Relaxed structures: Cmcm NbB(001) on C2/c Y2SiO5(20-1)

4 cells of NbB(001) on 1 of Y2SiO5(20-1), with [100] along [010]; the film is strained by +2.4% and +1.8% in the plane and −0.9% along its normal. The learned potential PET-MAD placed the film on the substrate, for up to three pairs of terminations. DFT then relaxed up to 6 Å on each side of the interface, with the rest of the substrate held and the rest of the film rigid, and the same atoms of each slab alone.

The interface (32 B, 32 Nb, 60 O, 12 Si and 24 Y atoms), relaxed in r2SCAN+rVV10:
160
Lattice="6.704 0 0 -3.352 8.9375 0 0 0 48" pbc="T T F"
O 3.131 0.918 7.378
O 0.349 5.807 7.93
Y -1.746 5.235 8.317
O -1.769 7.508 8.335
O 3.585 3.387 8.412
Si 2.755 1.951 8.53
Y 0.362 7.988 8.506
O 2.525 8.719 8.754
O 1.224 2.347 9.003
O 3.182 6.132 9.349
Si 3.66 7.705 9.326
Y 5.622 1.935 9.398
Y 1.448 4.76 9.485
O 3.427 1.187 9.862
O -0.762 4.146 9.867
O 0.807 6.858 10.483
O -2.512 8.215 10.769
O -0.612 1.834 11.432
Y 1.714 1.258 11.576
O 1.453 3.858 11.756
Si 0.591 7.222 12.036
Y -0.814 4.036 12.102
O 3.839 4.965 12.203
O -0.071 8.68 12.312
O 3.361 2.421 12.659
O -0.438 6.15 12.689
Si 2.741 3.924 12.792
Y -2.503 7.116 12.778
O 1.938 7.293 12.988
Y 5.062 0.92 13.18
O 0.649 0.375 13.388
O -0.982 2.968 14.053
O 2.37 4.363 14.3
O 4.001 6.956 14.965
Y 1.71 6.412 15.173
O 5.29 0.038 15.365
Y 0.849 0.216 15.575
Si -0.611 3.407 15.56
O 2.914 1.182 15.663
O 0.008 4.911 15.694
O 0.438 2.356 16.229
O -0.008 7.564 16.198
Si 3.963 0.131 16.332
Y 2.503 3.322 16.317
O 4.766 3.5 16.527
Y -1.71 6.064 16.719
O 2.703 5.519 16.927
O -2.37 8.112 17.592
O 4.334 0.57 17.839
O 2.703 3.162 18.504
Y 4.994 2.618 18.712
O -1.938 5.182 18.904
Y 2.503 5.36 19.114
Si -2.741 8.551 19.1
O -0.008 1.117 19.233
O 0.438 6.325 19.203
O 0.009 3.771 19.738
O 2.914 7.5 19.768
Si -0.611 5.274 19.871
Y 0.849 8.466 19.856
O -1.414 8.643 20.066
Y 1.71 2.27 20.258
O 4.001 1.725 20.466
O 2.37 4.318 21.131
O -0.982 5.713 21.379
O 0.649 8.306 22.044
Y -1.642 7.761 22.252
O 1.938 1.388 22.444
Si 2.784 4.745 22.633
Y 4.229 1.523 22.658
O -0.409 2.564 22.686
O 3.379 6.259 22.73
O 6.581 0.063 23.13
O 3.851 3.701 23.287
Y -0.778 4.642 23.316
Si 0.603 1.501 23.395
O 1.482 4.821 23.635
Y 1.709 7.427 23.788
O -0.585 6.813 23.938
O 4.014 0.4 24.691
O 0.891 1.911 24.934
O -0.572 4.54 25.547
O 3.727 7.686 25.522
Y 1.642 3.975 25.823
O 1.395 6.47 26.008
Y -0.914 6.717 25.999
Si 3.791 0.908 26.215
O 3.15 2.415 26.353
O 3.651 5.314 26.604
Si 2.889 6.76 26.578
O 5.252 1.216 26.843
Y 0.657 0.835 27.045
O -0.569 8.771 27.003
Y 5.074 3.476 27.082
O 0.557 3.109 27.598
O 2.985 7.724 27.858
Nb 0.702 3.696 29.592
B -1.023 5.308 29.717
Nb 2.391 8.211 29.717
Nb -0.913 8.296 29.688
B 0.71 0.9 29.807
B 2.341 5.315 29.821
B 4.082 0.954 29.858
Nb 3.975 3.69 29.893
Nb 2.353 1.781 31.224
Nb 5.738 1.793 31.208
Nb 0.675 6.27 31.153
Nb 4.041 6.272 31.184
B -0.96 4.42 31.265
B 2.311 4.429 31.33
B -2.645 8.863 31.273
B 0.702 8.889 31.315
B 0.693 0.995 32.835
B 4.043 0.998 32.839
Nb 0.685 3.675 32.819
Nb 4.046 3.692 32.817
B -0.979 5.482 32.801
B 2.36 5.488 32.822
Nb -0.978 8.144 32.813
Nb 2.369 8.142 32.819
Nb 2.366 1.783 34.378
Nb 5.716 1.781 34.373
B -0.984 4.469 34.386
B 2.362 4.463 34.392
Nb 0.686 6.248 34.366
Nb 4.044 6.252 34.371
B -2.658 8.927 34.389
B 0.692 8.93 34.394
B 0.696 1.004 35.944
B 4.048 1.004 35.944
Nb 0.697 3.664 35.944
Nb 4.049 3.664 35.944
B -0.98 5.472 35.944
B 2.372 5.472 35.944
Nb -0.979 8.133 35.944
Nb 2.373 8.133 35.944
Nb 2.372 1.793 37.522
Nb 5.724 1.793 37.522
B -0.98 4.46 37.505
B 2.372 4.46 37.505
Nb 0.696 6.262 37.522
Nb 4.048 6.262 37.522
B -2.656 8.929 37.505
B 0.696 8.929 37.505
B 0.696 1.037 39.051
B 4.048 1.037 39.051
Nb 0.697 3.651 39.14
Nb 4.049 3.651 39.14
B -0.98 5.506 39.051
B 2.372 5.506 39.051
Nb -0.979 8.119 39.14
Nb 2.373 8.119 39.14
B 0.697 0.102 40.543
B 4.049 0.102 40.543
B -0.979 4.571 40.543
B 2.373 4.571 40.543
Nb 2.373 1.7 40.607
Nb 5.725 1.7 40.607
Nb 0.697 6.169 40.607
Nb 4.049 6.169 40.607

The strained slab of Cmcm NbB(001) alone (32 B and 32 Nb atoms), relaxed in r2SCAN+rVV10:
64
Lattice="6.704 0 0 -3.352 8.9375 0 0 0 24" pbc="T T F"
B 0.725 0.917 6.648
B 4.077 0.917 6.648
Nb 0.725 3.787 6.602
Nb 4.077 3.787 6.602
B -0.951 5.386 6.648
B 2.401 5.386 6.648
Nb -0.951 8.256 6.602
Nb 2.401 8.256 6.602
Nb 2.398 1.836 8.031
Nb 5.75 1.836 8.031
Nb 0.722 6.305 8.031
Nb 4.074 6.305 8.031
B -0.95 4.447 8.142
B 2.402 4.447 8.142
B -2.626 8.916 8.142
B 0.726 8.916 8.142
B 0.725 1.038 9.664
B 4.077 1.038 9.664
Nb 0.728 3.715 9.656
Nb 4.08 3.715 9.656
B -0.951 5.506 9.664
B 2.401 5.506 9.664
Nb -0.948 8.184 9.656
Nb 2.404 8.184 9.656
B 0.726 0.028 11.234
B 4.078 0.028 11.234
Nb 2.4 1.814 11.211
Nb 5.752 1.814 11.211
B -0.95 4.497 11.234
B 2.402 4.497 11.234
Nb 0.724 6.283 11.211
Nb 4.076 6.283 11.211
B 0.731 1.037 12.784
B 4.083 1.037 12.784
Nb 0.732 3.697 12.784
Nb 4.084 3.697 12.784
B -0.945 5.505 12.784
B 2.407 5.505 12.784
Nb -0.944 8.166 12.784
Nb 2.408 8.166 12.784
B 0.731 0.025 14.344
B 4.083 0.025 14.344
B -0.945 4.494 14.344
B 2.407 4.494 14.344
Nb 2.407 1.826 14.361
Nb 5.759 1.826 14.361
Nb 0.731 6.295 14.361
Nb 4.083 6.295 14.361
B 0.731 1.07 15.891
B 4.083 1.07 15.891
B -0.945 5.539 15.891
B 2.407 5.539 15.891
Nb 0.732 3.684 15.979
Nb 4.084 3.684 15.979
Nb -0.944 8.152 15.979
Nb 2.408 8.152 15.979
B 0.732 0.135 17.383
B 4.084 0.135 17.383
Nb 2.408 1.733 17.447
Nb 5.76 1.733 17.447
B -0.944 4.604 17.383
B 2.408 4.604 17.383
Nb 0.732 6.202 17.447
Nb 4.084 6.202 17.447
